Relaxed structures: Pm-3m HfRu(100) on P63/mmc WS2(0001)

5 cells of HfRu(100) on 6 of WS2(0001), with [010] along [11-20]; the film is strained by +2.2% and −1.6% in the plane and −0.1% along its normal. The learned potential PET-MAD placed the film on the substrate, for up to three pairs of terminations. DFT then relaxed up to 6 Å on each side of the interface, with the rest of the substrate held and the rest of the film rigid, and the same atoms of each slab alone.

The interface (20 Hf, 20 Ru, 48 S and 24 W atoms), relaxed in r2SCAN+rVV10:
112
Lattice="3.1674 0 0 0 16.4583 0 0 0 48" pbc="T T F"
S 1.585 0.913 6.521
S 0.001 3.656 6.521
S 1.585 6.399 6.521
S 0.001 9.143 6.521
S 1.585 11.886 6.521
S 0.001 14.629 6.521
W 3.167 1.827 8.083
W 1.583 4.57 8.083
W 3.167 7.314 8.083
W 1.583 10.056 8.083
W 3.167 12.8 8.083
W 1.583 15.543 8.083
S 1.584 0.914 9.645
S 0 3.657 9.645
S 1.584 6.4 9.645
S 0 9.143 9.645
S 1.584 11.886 9.645
S 0 14.63 9.645
S 0 1.829 12.698
S 1.584 4.572 12.698
S 0 7.315 12.698
S 1.584 10.058 12.698
S 0 12.801 12.698
S 1.584 15.544 12.698
W 1.584 0.914 14.26
W 0 3.657 14.26
W 1.584 6.401 14.26
W 0 9.143 14.26
W 1.584 11.887 14.26
W 0 14.63 14.26
S 0 1.829 15.822
S 1.584 4.572 15.822
S 0 7.315 15.822
S 1.584 10.058 15.822
S 0 12.801 15.822
S 1.584 15.544 15.822
S 1.584 0.914 18.908
S 0 3.657 18.908
S 1.584 6.401 18.908
S 0 9.143 18.908
S 1.584 11.887 18.908
S 0 14.63 18.908
W 0 1.829 20.47
W 1.584 4.572 20.47
W 0 7.315 20.47
W 1.584 10.058 20.47
W 0 12.801 20.47
W 1.584 15.544 20.47
S 1.584 0.914 22.031
S 0 3.657 22.031
S 1.584 6.401 22.031
S 0 9.143 22.031
S 1.584 11.887 22.031
S 0 14.63 22.031
S 1.585 15.64 24.791
S 0.002 12.925 25.014
S 0.002 1.958 25.11
S 1.586 4.627 25.33
S 0.002 7.453 25.279
S 1.585 10.176 25.254
W 0.001 14.912 26.358
W 1.585 0.805 26.533
W 1.585 12.154 26.646
W 0.002 3.637 26.845
W 1.585 6.503 26.813
W 0.002 9.304 26.833
S 0.002 13.273 28.104
S 0.002 1.528 28.217
S 0.001 7.437 28.38
S 1.585 10.449 28.419
S 1.585 4.61 28.475
S 1.588 15.492 29.87
Hf 0.003 4.015 30.549
Hf 0.005 10.442 30.656
Hf 0.004 13.696 30.714
Hf 0.004 0.793 30.754
Hf 0.005 7.179 30.898
Ru 1.588 2.361 32.244
Ru 1.588 12.102 32.239
Ru 1.588 5.561 32.297
Ru 1.588 8.862 32.291
Ru 1.588 15.448 32.366
Hf 0.004 0.657 33.942
Hf 0.005 3.934 33.911
Hf 0.005 10.514 33.921
Hf 0.005 13.798 33.946
Hf 0.005 7.224 34.001
Ru 1.588 2.297 35.499
Ru 1.588 5.571 35.516
Ru 1.588 8.882 35.512
Ru 1.588 12.16 35.5
Ru 1.588 15.457 35.5
Hf 0.004 0.645 37.158
Hf 0.004 3.936 37.158
Hf 0.004 7.228 37.158
Hf 0.004 10.52 37.158
Hf 0.004 13.811 37.158
Ru 1.589 2.289 38.693
Ru 1.589 5.58 38.693
Ru 1.589 8.872 38.693
Ru 1.589 12.164 38.693
Ru 1.589 15.456 38.693
Hf 0.006 0.641 40.407
Hf 0.006 3.932 40.407
Hf 0.006 7.224 40.407
Hf 0.006 10.516 40.407
Hf 0.006 13.807 40.407
Ru 1.588 2.286 41.702
Ru 1.588 5.578 41.702
Ru 1.588 8.869 41.702
Ru 1.588 12.161 41.702
Ru 1.588 15.453 41.702

The strained slab of Pm-3m HfRu(100) alone (20 Hf and 20 Ru atoms), relaxed in r2SCAN+rVV10:
40
Lattice="3.1674 0 0 0 16.4583 0 0 0 25.6" pbc="T T F"
Hf 0.007 0.824 7.435
Hf 0.015 4.12 7.429
Hf 0.014 7.399 7.423
Hf 0.014 10.679 7.429
Hf 0.006 13.975 7.435
Ru 1.593 2.457 8.906
Ru 1.589 5.749 8.904
Ru 1.589 9.049 8.904
Ru 1.593 12.342 8.906
Ru 1.591 15.629 8.903
Hf 0.009 0.816 10.604
Hf 0.008 4.107 10.603
Hf 0.007 7.399 10.603
Hf 0.008 10.692 10.603
Hf 0.009 13.982 10.604
Ru 1.592 2.46 12.162
Ru 1.591 5.752 12.161
Ru 1.591 9.046 12.161
Ru 1.592 12.338 12.162
Ru 1.592 15.629 12.161
Hf 0.008 0.816 13.812
Hf 0.008 4.108 13.812
Hf 0.008 7.399 13.812
Hf 0.008 10.691 13.812
Hf 0.008 13.983 13.812
Ru 1.592 2.46 15.347
Ru 1.592 5.752 15.347
Ru 1.592 9.044 15.347
Ru 1.592 12.335 15.347
Ru 1.592 15.627 15.347
Hf 0.009 0.812 17.06
Hf 0.009 4.104 17.06
Hf 0.009 7.396 17.06
Hf 0.009 10.687 17.06
Hf 0.009 13.979 17.06
Ru 1.591 2.458 18.356
Ru 1.591 5.749 18.356
Ru 1.591 9.041 18.356
Ru 1.591 12.333 18.356
Ru 1.591 15.624 18.356

The interface (20 Hf, 20 Ru, 48 S and 24 W atoms), relaxed in r2SCAN+rVV10:
112
Lattice="3.1674 0 0 0 16.4583 0 0 0 50.4" pbc="T T F"
S 1.585 0.913 7.673
S 0.001 3.656 7.673
S 1.585 6.399 7.673
S 0.001 9.143 7.673
S 1.585 11.886 7.673
S 0.001 14.629 7.673
W 3.167 1.827 9.234
W 1.583 4.57 9.234
W 3.167 7.314 9.234
W 1.583 10.056 9.234
W 3.167 12.8 9.234
W 1.583 15.543 9.234
S 1.584 0.914 10.797
S 0 3.657 10.797
S 1.584 6.4 10.797
S 0 9.143 10.797
S 1.584 11.886 10.797
S 0 14.63 10.797
S 0 1.829 13.849
S 1.584 4.572 13.849
S 0 7.315 13.849
S 1.584 10.058 13.849
S 0 12.801 13.849
S 1.584 15.544 13.849
W 1.584 0.914 15.411
W 0 3.657 15.411
W 1.584 6.401 15.411
W 0 9.143 15.411
W 1.584 11.887 15.411
W 0 14.63 15.411
S 0 1.829 16.973
S 1.584 4.572 16.973
S 0 7.315 16.973
S 1.584 10.058 16.973
S 0 12.801 16.973
S 1.584 15.544 16.973
S 1.584 0.914 20.059
S 0 3.657 20.059
S 1.584 6.401 20.059
S 0 9.143 20.059
S 1.584 11.887 20.059
S 0 14.63 20.059
W 0 1.829 21.621
W 1.584 4.572 21.621
W 0 7.315 21.621
W 1.584 10.058 21.621
W 0 12.801 21.621
W 1.584 15.544 21.621
S 1.584 0.914 23.183
S 0 3.657 23.183
S 1.584 6.401 23.183
S 0 9.143 23.183
S 1.584 11.887 23.183
S 0 14.63 23.183
S 3.142 1.843 26.145
S 1.556 4.62 26.214
S 1.547 15.529 26.242
S 0.015 7.338 26.326
S 0.024 12.807 26.334
S 1.573 10.076 26.36
W 1.557 0.952 27.724
W 3.13 3.647 27.731
W 3.135 14.682 27.842
W 1.601 6.378 27.86
W 3.155 9.143 27.91
W 1.613 11.921 27.908
S 3.139 1.846 29.296
S 1.535 4.469 29.36
S 1.518 15.67 29.391
S 0.049 7.272 29.456
S 1.545 10.084 29.473
S 0.063 12.902 29.464
Ru 1.062 0.004 31.604
Ru 1.075 3.736 31.592
Ru 0.812 6.941 31.65
Ru 1.022 10.087 31.706
Ru 0.81 13.232 31.663
Hf 2.582 1.87 32.914
Hf 2.564 14.979 33.048
Hf 2.55 5.202 33.053
Hf 2.523 8.461 33.102
Hf 2.501 11.712 33.105
Ru 0.965 0.233 34.669
Ru 0.966 3.49 34.669
Ru 0.962 6.798 34.746
Ru 0.961 13.379 34.747
Ru 0.933 10.087 34.769
Hf 2.55 1.858 36.227
Hf 2.541 5.134 36.274
Hf 2.535 8.437 36.302
Hf 2.536 11.738 36.303
Hf 2.539 15.041 36.271
Ru 0.956 0.212 37.906
Ru 0.956 3.503 37.906
Ru 0.956 6.795 37.906
Ru 0.956 10.087 37.906
Ru 0.956 13.379 37.906
Hf 2.543 1.858 39.5
Hf 2.543 5.149 39.5
Hf 2.543 8.441 39.5
Hf 2.543 11.733 39.5
Hf 2.543 15.024 39.5
Ru 0.957 0.21 41.185
Ru 0.957 3.502 41.185
Ru 0.957 6.793 41.185
Ru 0.957 10.085 41.185
Ru 0.957 13.377 41.185
Hf 2.543 1.86 42.714
Hf 2.543 5.152 42.714
Hf 2.543 8.443 42.714
Hf 2.543 11.735 42.714
Hf 2.543 15.027 42.714

The strained slab of Pm-3m HfRu(100) alone (20 Hf and 20 Ru atoms), relaxed in r2SCAN+rVV10:
40
Lattice="3.1674 0 0 0 16.4583 0 0 0 25.6" pbc="T T F"
Ru 0.938 0.231 7.307
Ru 0.938 3.523 7.307
Ru 0.938 6.815 7.307
Ru 0.938 10.106 7.307
Ru 0.938 13.398 7.307
Hf 2.523 1.877 8.633
Hf 2.523 5.169 8.633
Hf 2.523 8.461 8.633
Hf 2.523 11.752 8.633
Hf 2.523 15.044 8.633
Ru 0.939 0.232 10.324
Ru 0.939 3.523 10.324
Ru 0.939 6.815 10.324
Ru 0.939 10.107 10.324
Ru 0.939 13.398 10.324
Hf 2.522 1.878 11.864
Hf 2.522 5.17 11.864
Hf 2.522 8.461 11.864
Hf 2.522 11.753 11.864
Hf 2.522 15.045 11.864
Ru 0.939 0.232 13.494
Ru 0.939 3.524 13.494
Ru 0.939 6.816 13.494
Ru 0.939 10.107 13.494
Ru 0.939 13.399 13.494
Hf 2.525 1.878 15.089
Hf 2.525 5.17 15.089
Hf 2.525 8.461 15.089
Hf 2.525 11.753 15.089
Hf 2.525 15.045 15.089
Ru 0.939 0.231 16.774
Ru 0.939 3.522 16.774
Ru 0.939 6.814 16.774
Ru 0.939 10.105 16.774
Ru 0.939 13.397 16.774
Hf 2.525 1.88 18.303
Hf 2.525 5.172 18.303
Hf 2.525 8.464 18.303
Hf 2.525 11.755 18.303
Hf 2.525 15.047 18.303
